Relaxed structures: amorphous Zr53Si25Nb14Al8

A learned potential made each cell by melting and quenching, and DFT then relaxed it at 0 K.

A cell of the glass, with its volume free (8 Al, 14 Nb, 25 Si and 53 Zr atoms), relaxed in r2SCAN:
100
Lattice="12.5228 0 0 0 12.5228 0 0 0 12.5228" pbc="T T T"
Si 7.582 12.475 0.045
Zr 7.301 2.681 0.168
Zr 4.658 4.703 0.591
Zr 2.821 12.389 0.627
Si 7.72 8.176 0.69
Si 9.78 3.149 0.977
Si 3.101 6.979 1.04
Zr 0.365 7.78 0.994
Nb 10.172 9.399 1.025
Nb 0.184 10.678 0.993
Si 1.174 2.144 1.333
Nb 1.49 4.934 1.416
Zr 10.607 5.88 1.432
Zr 7.602 5.479 1.481
Zr 9.916 0.366 1.558
Nb 2.564 9.64 1.828
Zr 7.68 10.555 1.906
Zr 5.363 8.164 2.015
Si 4.891 10.854 2.097
Zr 5.989 0.738 2.211
Si 6.002 3.534 2.681
Zr 3.275 2.403 2.899
Zr 11.801 3.208 2.884
Zr 0.476 0.113 3.032
Si 10.946 8.001 3.117
Zr 3.967 5.495 3.439
Si 8.23 0.115 3.611
Zr 8.557 2.915 3.591
Zr 8.209 7.912 3.589
Nb 0.569 9.681 3.734
Zr 0.684 6.707 3.762
Si 1.514 4.228 3.905
Zr 10.088 10.583 3.863
Al 3.107 8.373 4.055
Zr 3.211 11.758 4.104
Nb 9.977 5.593 4.329
Zr 6.424 10.429 4.547
Si 5.386 7.705 4.638
Al 10.664 0.852 4.662
Nb 5.544 2.248 4.928
Zr 6.819 5.338 4.871
Si 10.817 3.316 5.35
Nb 0.661 2.201 5.496
Al 3.128 3.673 5.544
Zr 11.1 7.93 5.882
Si 8.477 9.329 5.971
Si 5.319 12.335 5.999
Nb 1.366 8.665 6.135
Zr 0.353 11.767 6.052
Zr 7.933 0.657 6.156
Si 8.626 6.901 6.218
Nb 3.356 6.562 6.265
Zr 0.339 5.06 6.383
Zr 3.979 9.915 6.431
Si 7.377 3.252 6.521
Zr 3.074 1.095 6.666
Zr 9.993 11.246 6.949
Nb 5.064 4.343 7.125
Zr 6.258 7.881 7.058
Zr 9.602 4.681 7.226
Zr 10.536 1.804 7.629
Si 12.011 9.549 7.934
Zr 6.843 10.753 7.902
Si 0.706 1.304 7.972
Nb 5.515 1.636 7.975
Nb 2.563 3.909 8.246
Zr 9.377 8.515 8.444
Si 4.31 11.846 8.441
Zr 1.418 7.34 8.547
Zr 1.786 10.75 8.626
Zr 7.241 5.877 8.754
Si 8.563 0.122 8.859
Al 4.214 6.204 8.884
Al 11.185 6.293 8.924
Zr 7.703 2.81 9.199
Zr 4.302 9.054 9.216
Zr 11.539 11.993 9.347
Zr 0.02 3.585 9.52
Si 7.011 8.586 9.722
Zr 2.657 1.126 9.922
Zr 4.823 3.73 10.199
Zr 6.052 0.312 10.43
Zr 11.841 9.057 10.698
Si 3.646 11.293 10.723
Zr 9.691 4.304 10.871
Zr 8.675 10.51 10.873
Zr 9.54 1.299 11.098
Zr 2.357 5.82 11.074
Zr 9.091 7.186 11.15
Si 1.103 11.354 11.158
Si 7.062 4.972 11.301
Al 12.002 6.132 11.328
Zr 5.444 7.116 11.478
Zr 2.531 9.029 11.623
Nb 2.225 3.137 11.706
Zr 12.43 1.104 11.847
Si 10.855 11.44 11.935
Zr 5.724 10.183 12.06
Al 4.547 1.919 12.393
Al 12.052 3.81 12.456

A cell of the glass, with its volume free (8 Al, 14 Nb, 25 Si and 53 Zr atoms), relaxed in r2SCAN:
100
Lattice="12.5084 0 0 0 12.5084 0 0 0 12.5084" pbc="T T T"
Si 3.629 2.474 0.146
Zr 12.254 1.592 0.792
Zr 9.88 6.54 0.819
Zr 4.143 8.058 0.817
Si 1.404 11.667 0.763
Zr 1.107 8.881 0.883
Al 8.808 9.258 0.896
Nb 6.884 7.144 1.054
Nb 7.741 4.269 1.415
Si 12.138 4.338 1.431
Si 10.119 0.239 1.734
Zr 7.499 0.856 1.704
Si 9.819 2.606 1.721
Zr 2.414 4.551 1.861
Nb 2.438 1.183 2.001
Al 11.016 9.172 2.097
Si 4.926 5.813 2.348
Zr 6.405 10.176 2.262
Zr 5.169 2.931 2.355
Al 4.887 0.073 2.822
Zr 2.905 10.558 2.786
Zr 12.103 6.648 2.971
Nb 8.625 7.67 3.14
Nb 9.147 10.913 3.117
Zr 12.376 11.755 3.109
Zr 2.593 7.397 3.222
Si 7.76 2.656 3.634
Zr 9.933 4.555 3.575
Si 0.521 9.123 3.645
Zr 0.174 2.662 3.687
Nb 7.029 5.111 3.922
Si 2.886 2.999 4.007
Nb 5.632 7.789 4.019
Zr 10.063 1.14 4.383
Zr 7.281 12.465 4.635
Si 7.529 9.476 4.7
Zr 1.26 5.163 4.827
Zr 2.84 0.468 4.899
Zr 4.258 5.223 4.935
Zr 10.471 9.056 4.954
Zr 4.799 10.566 4.971
Zr 5.468 2.328 5.376
Si 0.203 0.583 5.581
Zr 1.583 10.489 5.669
Al 3.395 8.007 5.817
Nb 8.667 3.377 5.955
Zr 8.119 6.93 5.965
Zr 0.45 7.836 6.15
Zr 11.045 5.489 6.237
Si 6.514 4.578 6.522
Zr 1.595 2.869 6.617
Nb 5.796 9.008 6.825
Si 8.673 0.656 6.876
Zr 11.049 11.488 6.91
Zr 10.987 2.155 7.223
Zr 8.412 10.323 7.177
Si 3.83 1.38 7.373
Al 2.126 5.97 7.453
Zr 5.902 12.18 7.462
Nb 4.097 3.975 7.597
Zr 5.184 6.506 7.756
Zr 10.356 7.972 8.144
Si 0.43 9.844 8.078
Zr 1.546 12.496 8.104
Zr 6.95 2.421 8.257
Si 7.561 7.887 8.407
Zr 3.173 9.114 8.463
Zr 8.421 5.245 8.883
Zr 12.091 4.533 9.106
Si 1.665 2.671 9.33
Nb 8.846 0.014 9.383
Si 9.493 2.674 9.537
Zr 0.526 7.512 9.455
Zr 6.357 10.16 9.554
Al 10.917 10.51 9.644
Al 3.872 11.814 9.641
Si 5.703 4.522 9.716
Zr 11.854 1.169 10.001
Zr 4.285 2.19 10.034
Zr 2.933 5.232 10.054
Si 6.329 0.338 10.187
Si 10.65 6.392 10.507
Zr 5.654 7.293 10.572
Zr 1.401 10.486 10.731
Zr 8.67 8.418 10.786
Si 2.677 7.811 11.031
Si 4.132 9.69 11.017
Nb 1.96 0.817 11.304
Zr 7.28 2.7 11.368
Si 7.769 5.588 11.613
Nb 1.234 3.415 11.756
Zr 10.288 3.99 11.822
Nb 11.331 8.587 11.77
Al 9.705 1.229 11.855
Zr 0.526 6.119 12.128
Zr 7.907 11.599 12.095
Si 6.341 9.398 12.196
Zr 5.092 4.774 12.362
Zr 11.228 11.255 12.387
Zr 4.591 12.046 12.486

A cell of the glass, with its volume free (8 Al, 14 Nb, 25 Si and 53 Zr atoms), relaxed in r2SCAN:
100
Lattice="12.5201 0 0 0 12.5201 0 0 0 12.5201" pbc="T T T"
Zr 5.264 9.258 0.117
Zr 12.441 8.109 0.221
Si 8.343 1.865 0.764
Zr 11.565 5.15 0.844
Zr 2.136 5.236 0.927
Zr 2.375 10.587 0.878
Zr 7.435 11.685 0.885
Nb 4.913 4.246 1.031
Nb 10.092 10.387 1.472
Zr 2.856 1.506 1.811
Nb 9.974 7.369 1.757
Zr 8.281 4.551 1.874
Zr 0.005 0.155 2.025
Al 10.643 2.724 1.992
Zr 4.747 6.602 2.219
Al 4.648 11.958 2.328
Zr 7.353 8.409 2.432
Zr 6.092 1.898 2.483
Si 4.751 9.546 2.722
Nb 0.12 9.712 2.714
Nb 0.839 3.075 2.815
Si 12.413 7.123 2.809
Zr 2.471 8.03 2.792
Zr 8.88 0.615 3.074
Al 3.742 3.709 3.541
Si 8.608 10.432 3.609
Si 1.82 5.402 3.835
Si 10.816 11.451 3.775
Al 6.176 4.538 3.85
Zr 11.515 4.917 3.983
Zr 2.599 10.847 4.038
Al 8.926 6.302 4.199
Si 1.305 0.871 4.337
Nb 8.508 3.187 4.337
Si 6.428 6.888 4.538
Zr 10.693 8.693 4.461
Zr 6.214 11.23 4.519
Zr 11.284 1.842 4.718
Zr 3.99 0.949 4.82
Si 6.956 1.204 5.114
Nb 4.896 8.783 5.101
Zr 4.049 5.971 5.545
Zr 0.901 7.254 5.603
Zr 0.019 11.295 5.71
Zr 1.94 3.208 5.776
Zr 8.052 8.647 5.776
Zr 9.105 11.61 6.003
Si 10.078 4.142 6.066
Zr 5.389 3.155 6.252
Zr 7.576 5.208 6.502
Si 3.158 8.264 6.94
Zr 8.79 1.973 7.117
Zr 10.242 6.767 7.102
Si 6.57 10.507 7.127
Zr 3.773 10.904 7.113
Al 12.247 1.342 7.211
Si 10.694 9.579 7.151
Si 3.227 1.172 7.342
Zr 12.307 4.184 7.519
Nb 5.966 0.62 7.597
Zr 5.717 7.941 7.779
Zr 0.881 9.292 7.936
Si 5.319 5.309 8.126
Si 1.236 11.988 8.117
Zr 2.562 6.037 8.317
Si 12.515 6.839 8.32
Si 9.595 4.367 8.475
Si 8.297 12.065 8.473
Zr 8.481 9.361 8.778
Zr 3.786 3.207 8.934
Zr 11.08 11.782 8.868
Zr 7.052 3.473 9.071
Zr 1.036 1.887 9.641
Al 10.716 2.328 9.553
Zr 8.199 6.373 9.575
Zr 3.384 12.374 9.751
Nb 11.05 8.542 9.887
Zr 3.605 8.956 9.904
Zr 6.211 11.01 9.988
Si 5.493 1.433 10.078
Zr 11.664 5.128 10.242
Si 6.291 8.163 10.417
Zr 8.156 1.159 10.537
Nb 1.292 7.161 10.543
Zr 1.123 10.455 10.503
Si 1.877 4.44 10.654
Zr 4.404 5.922 10.898
Al 9.354 11.161 11.019
Nb 3.404 2.563 11.667
Nb 9.398 3.799 11.722
Si 9.933 6.588 11.717
Zr 6.46 3.267 11.913
Zr 8.495 8.81 12.006
Si 1.576 0.391 12.064
Zr 10.699 0.927 12.128
Nb 11.915 10.906 12.182
Zr 4.834 0.072 12.263
Nb 0.471 2.81 12.502
Zr 7.053 6.356 12.507
Si 2.885 7.843 12.516

A cell of the glass, with its volume free (8 Al, 14 Nb, 25 Si and 53 Zr atoms), relaxed in r2SCAN:
100
Lattice="12.5185 0 0 0 12.5185 0 0 0 12.5185" pbc="T T T"
Zr 0.386 3.199 0.029
Zr 1.89 0.451 0.103
Si 4.135 11.299 0.097
Al 9.346 7.395 0.24
Si 10.069 3.4 0.273
Si 5.436 9.167 0.54
Zr 4.737 1.441 0.811
Zr 7.834 1.709 0.815
Si 12.415 11.276 0.877
Zr 10.8 0.918 1.004
Al 2.489 7.975 1.357
Si 8.644 11.728 1.4
Al 6.161 3.833 1.499
Zr 11.335 5.541 1.497
Zr 3.539 5.229 1.65
Zr 6.857 6.604 1.565
Si 2.471 2.657 1.733
Zr 11.982 8.573 1.853
Zr 7.988 9.341 2.143
Zr 2.125 10.591 2.202
Nb 5.77 11.344 2.235
Si 11.464 3.098 2.579
Zr 8.95 4.371 2.645
Si 1.146 6.292 2.657
Si 9.586 7.152 2.826
Nb 10.747 11.186 2.908
Zr 0.531 0.914 3.036
Si 6.244 1.277 3.042
Zr 4.857 8.153 2.992
Al 3.407 0.365 3.058
Si 5.609 5.383 3.639
Nb 1.153 3.811 3.761
Zr 4.243 3.063 3.865
Al 10.322 1.386 4.134
Si 4.059 10.574 4.133
Zr 8.169 12.08 4.154
Zr 2.234 8.439 4.298
Si 12.366 9.669 4.297
Nb 11.816 6.85 4.361
Zr 2.919 5.776 4.748
Zr 7.434 2.944 4.759
Zr 7.84 6.524 4.802
Zr 9.713 9.032 4.904
Zr 6.578 9.64 4.907
Si 2.447 1.496 5.076
Zr 10.777 4.093 5.236
Nb 1.745 11.445 5.169
Zr 5.204 0.222 5.351
Si 5.128 7.363 5.64
Zr 10.991 11.491 5.959
Zr 0.123 1.775 6.328
Zr 5.501 4.743 6.369
Al 0.485 5.518 6.59
Zr 0.376 8.593 6.69
Zr 2.651 3.618 6.818
Zr 4.053 9.841 6.794
Zr 9.216 1.479 6.924
Nb 8.391 4.397 6.978
Nb 7.681 11.068 7.065
Zr 10.347 6.64 7.365
Zr 3.157 6.74 7.537
Zr 3.035 0.502 7.601
Zr 7.178 7.8 7.591
Si 9.728 9.323 7.578
Zr 6.266 2.088 7.786
Zr 0.527 11.626 7.955
Si 5.424 12 7.985
Nb 11.26 3.843 8.203
Si 11.35 1.204 8.63
Al 2.191 9.138 9.019
Si 3.909 2.916 9.14
Si 4.938 7.906 9.094
Zr 9.713 11.607 9.127
Zr 5.307 5.288 9.331
Zr 0.37 6.926 9.331
Al 8.353 5.532 9.426
Zr 11.765 9.589 9.451
Si 7.504 9.897 9.484
Nb 7.273 0.27 9.681
Zr 1.256 1.91 9.678
Zr 1.765 4.752 9.82
Nb 9.495 8.097 10.016
Zr 4.639 10.303 9.979
Si 2.06 11.806 10.109
Zr 9.515 2.491 10.195
Zr 4.441 0.628 10.505
Zr 6.336 2.929 10.906
Zr 10.902 5.272 10.866
Nb 11.969 12.342 10.907
Zr 6.833 7.742 11.08
Zr 3.567 7.2 11.306
Si 9.214 0.152 11.534
Nb 3.382 3.507 11.689
Si 11.676 7.826 11.71
Zr 1.353 9.632 11.769
Zr 6.906 11.147 11.929
Si 5.421 5.332 12.036
Nb 8.123 4.96 12.123
Zr 10.22 10.184 12.163
Nb 1.099 6.163 12.39

A cell of the glass, with its volume free (8 Al, 14 Nb, 25 Si and 53 Zr atoms), relaxed in r2SCAN:
100
Lattice="12.5178 0 0 0 12.5178 0 0 0 12.5178" pbc="T T T"
Si 0.01 6.975 0.349
Zr 1.542 10.455 0.424
Zr 10.712 4.702 0.523
Nb 7.388 8.616 0.595
Zr 8.937 11.398 0.712
Zr 6.608 1.459 0.755
Al 2.405 7.606 1.022
Si 2.549 3.034 1.064
Si 6.402 11.072 1.244
Zr 10.18 7.848 1.41
Zr 9.5 1.971 1.462
Zr 7.68 5.01 1.466
Zr 4.009 12.223 1.462
Zr 11.606 11.68 1.586
Zr 12.456 2.926 1.799
Si 1.396 0.51 1.96
Zr 4.867 3.735 2.188
Zr 5.087 7.019 2.169
Si 3.266 9.567 2.315
Si 12.003 5.978 2.629
Zr 2.232 5.343 2.823
Zr 0.295 8.787 2.82
Si 7.828 7.487 2.976
Si 7.254 2.721 3.26
Nb 9.828 4.465 3.256
Zr 9.042 9.92 3.346
Si 9.723 0.002 3.379
Nb 7.17 0.082 3.393
Zr 5.693 9.733 3.507
Al 4.818 1.235 3.802
Zr 2.264 2.35 3.884
Zr 2.015 11.31 4.011
Zr 12.128 1.174 4.079
Zr 7.363 5.16 4.451
Zr 10.386 7.245 4.494
Si 0.603 6.802 4.67
Zr 2.899 8.362 4.72
Zr 12.114 4.169 4.795
Nb 11.51 11.256 4.973
Zr 9.177 2.329 5.171
Zr 4.957 6.643 5.218
Zr 4.528 3.752 5.269
Zr 7.542 8.282 5.563
Zr 8.39 11.838 5.838
Zr 4.863 11.613 5.863
Si 9.726 5.046 5.994
Nb 2.308 5.417 6.034
Si 9.861 9.506 6.032
Si 3.409 1.348 6.2
Zr 0.249 9.095 6.301
Zr 6.453 1.677 6.394
Si 5.098 9.029 6.563
Nb 1.126 12.343 6.555
Al 11.152 1.123 6.861
Zr 1.241 2.835 7.04
Si 2.668 10.313 6.992
Zr 7.156 4.571 7.241
Zr 12.361 6.043 7.344
Si 4.481 5.596 7.547
Zr 9.642 7.312 7.669
Nb 2.977 7.809 7.757
Al 4.228 3.125 8.106
Zr 7.706 10.017 8.134
Zr 10.954 10.959 8.055
Zr 9.933 3.677 8.314
Zr 6.414 7.365 8.265
Si 6.172 12.213 8.302
Zr 8.822 0.636 8.729
Zr 3.476 0.445 8.864
Al 0.232 0.605 9.023
Al 11.939 8.48 9.046
Nb 4.479 9.956 9
Si 12.381 4.073 9.18
Zr 2.381 5.199 9.223
Zr 1.39 10.559 9.507
Si 8.335 5.832 9.576
Nb 5.679 4.817 9.75
Si 1.559 2.602 9.79
Zr 6.359 2.036 9.912
Al 4.308 7.311 10.132
Zr 11.236 6.12 10.454
Si 6.455 8.938 10.483
Zr 9.193 8.952 10.53
Zr 1.663 7.754 10.705
Zr 10.903 11.85 10.945
Zr 11.167 2.381 11.029
Nb 3.742 3.158 11.017
Zr 6.487 11.542 11.017
Nb 8.469 3.768 11.2
Si 3.455 11.291 11.15
Si 8.61 1.052 11.45
Si 4.51 0.84 11.539
Nb 6.443 6.55 11.551
Zr 1.633 0.887 11.772
Nb 11.764 9.285 11.778
Zr 1.085 4.497 11.867
Al 8.951 6.483 11.954
Si 6.024 3.884 12.136
Nb 3.916 5.606 12.375
Zr 4.555 9.178 12.46

A cell of the glass, with its volume free (8 Al, 14 Nb, 25 Si and 53 Zr atoms), relaxed in r2SCAN:
100
Lattice="12.5157 0 0 0 12.5157 0 0 0 12.5157" pbc="T T T"
Si 2.554 3.138 0.02
Zr 5.375 9.892 0.174
Si 5.873 5.46 0.271
Nb 8.267 1.613 0.608
Zr 10.717 0.409 0.807
Zr 3.64 0.713 0.882
Zr 10.692 3.459 0.932
Si 6.17 0.115 1.048
Nb 2.819 10.203 1.105
Zr 8.164 10.875 1.106
Si 11.184 6.165 1.166
Zr 0.766 11.609 1.2
Zr 3.717 7.37 1.305
Zr 0.313 8.333 1.518
Zr 1.171 5.064 1.738
Nb 1.133 2.124 1.954
Zr 4.084 4.086 2.009
Zr 6.831 7.52 1.982
Si 10.846 10.511 2.023
Nb 9.706 8.15 2.195
Nb 6.972 4.25 2.372
Zr 5.101 10.944 2.977
Zr 9.435 5.254 3.054
Zr 6.357 1.491 3.279
Si 3.579 1.925 3.417
Zr 9.453 2.109 3.404
Zr 11.857 0.262 3.547
Al 2.386 12.285 3.528
Si 11.791 3.525 3.628
Si 5.053 6.049 3.602
Zr 1.86 9.489 3.696
Nb 8.999 11.703 3.727
Nb 2.542 6.369 3.929
Al 7.826 9.284 4.001
Zr 12.198 6.412 4.145
Zr 11.223 9.54 4.488
Zr 1.777 3.674 4.691
Si 7.735 3.627 4.815
Zr 5.108 8.57 4.755
Zr 7.272 6.418 4.998
Zr 5.011 3.692 5.13
Si 9.83 7.305 5.062
Al 6.551 11.362 5.329
Nb 3.671 10.686 5.765
Si 10.482 11.917 5.805
Zr 4.016 0.839 5.888
Zr 10.089 4.599 5.953
Zr 11.74 1.878 6.064
Zr 8.21 1.16 6.25
Zr 1.516 8.598 6.179
Zr 0.875 11.882 6.177
Si 1.343 5.898 6.383
Zr 4.143 6.435 6.445
Zr 8.812 9.757 6.846
Si 11.594 10.023 7.04
Al 1.881 2.289 7.073
Si 8.729 6.664 7.302
Zr 7.236 4.343 7.419
Zr 11.428 7.308 7.442
Si 5.767 2.007 7.516
Si 9.85 2.687 7.93
Zr 12.386 4.087 7.978
Zr 6.355 8.024 7.959
Zr 5.566 11.653 8.039
Zr 3.909 4.083 8.061
Si 2.858 11.784 8.079
Nb 3.504 9.081 8.232
Si 8.095 12.019 8.406
Zr 10.677 12.28 8.515
Nb 0.972 0.767 9
Zr 0.794 9.905 9.04
Zr 1.596 6.493 9.118
Si 10.533 9.407 9.143
Si 4.366 6.632 9.231
Zr 9.861 5.009 9.446
Zr 7.681 1.959 9.459
Nb 8.816 7.547 9.738
Zr 4.124 1.638 9.803
Al 1.881 3.286 9.813
Si 5.177 9.841 10.022
Zr 6.592 5.025 10.093
Zr 7.87 10.027 10.122
Zr 10.94 2.118 10.477
Zr 2.922 11.415 10.781
Al 12.271 11.904 10.886
Zr 11.646 7.409 10.994
Nb 3.121 8.387 10.952
Zr 6.082 12.376 10.992
Al 9.118 12.382 11.056
Nb 6.005 7.534 11.215
Zr 3.647 5.138 11.298
Si 8.597 3.487 11.396
Zr 0.1 4.429 11.503
Si 0.903 9.638 11.719
Al 1.114 1.339 11.754
Zr 10.605 9.923 11.886
Si 1.56 6.651 12.051
Si 8.245 8.523 12.349
Nb 6.017 2.751 12.434
Zr 8.713 5.897 12.476
